Relaxed surfaces of CaLuHf2N4 (P2/m)

Miller indices refer to the conventional cell with roughly a = 5.7 Å, b = 3.3 Å, c = 5.7 Å, beta = 109.3°. A slab's termination, or an adsorbate's site, needn't be the most stable one. Unless it was free, the lattice is the bulk crystal's, which may come from another functional.

A (10-1) slab (3 Ca, 6 Hf, 3 Lu and 12 N atoms), relaxed in r2SCAN with the first 8 atoms held:
24
Lattice="3.2629 0 0 0 6.6275 0 0 0 26.9961" pbc="T T F"
Hf 0 0.08 12.324
N 1.631 1.594 12.264
Ca 0 3.394 12.324
N 1.631 5.194 12.385
N 0 0.048 14.561
Lu 1.631 1.777 14.646
Hf 1.631 5.091 14.646
N 0 3.506 14.732
Ca 0 0.011 7.542
N 1.631 4.793 7.72
N 1.631 1.828 7.808
Hf 0 3.336 7.838
N 0 3.285 9.908
N 0 0.111 10.044
Hf 1.631 1.655 10.01
Lu 1.631 5.053 10.025
Ca 0 0.141 16.929
Hf 0 3.5 16.944
N 1.631 4.991 16.977
N 1.631 1.947 17.065
Hf 1.631 1.833 19.138
N 0 3.42 19.235
Lu 1.631 5.165 19.245
N 0 0.295 19.345

A (111) slab (5 Ca, 10 Hf, 5 Lu and 20 N atoms), relaxed in r2SCAN:
40
Lattice="6.5322 0 0 0.0085 6.6129 0 0 0 24.7385" pbc="T T F"
Ca 1.629 1.613 7.55
N 6.503 6.412 7.65
Lu 4.904 1.617 7.786
N 3.299 3.393 7.788
N 6.505 3.383 7.823
N 3.299 6.442 7.761
Hf 1.623 4.936 7.891
Hf 4.905 4.934 7.868
N 4.875 4.847 9.932
N 4.875 1.738 10.032
N 1.66 4.865 9.968
Ca 0.004 0.016 10.084
Lu 3.255 0.038 10.086
N 1.663 1.763 10.114
Hf 0.012 3.256 10.076
Hf 3.26 3.274 10.066
N 3.246 3.247 12.255
N 0.039 3.265 12.314
N 3.242 0.132 12.425
Hf 1.64 1.699 12.369
Hf 4.907 1.699 12.369
Lu 1.645 5.005 12.369
Ca 4.911 5.005 12.369
N 0.035 0.15 12.483
N 1.618 1.634 14.625
Hf 0.021 0.123 14.673
Hf 3.269 0.141 14.662
N 4.939 1.659 14.707
Lu 0.026 3.359 14.653
Ca 3.277 3.381 14.655
N 1.63 5.145 14.77
N 4.947 5.163 14.806
Hf 1.666 5.074 16.848
N 3.308 0.014 16.916
Hf 4.917 5.076 16.87
N 6.514 0.004 16.951
Lu 4.91 1.78 16.953
N 6.522 3.568 16.978
N 3.318 3.598 17.088
Ca 1.652 1.785 17.188
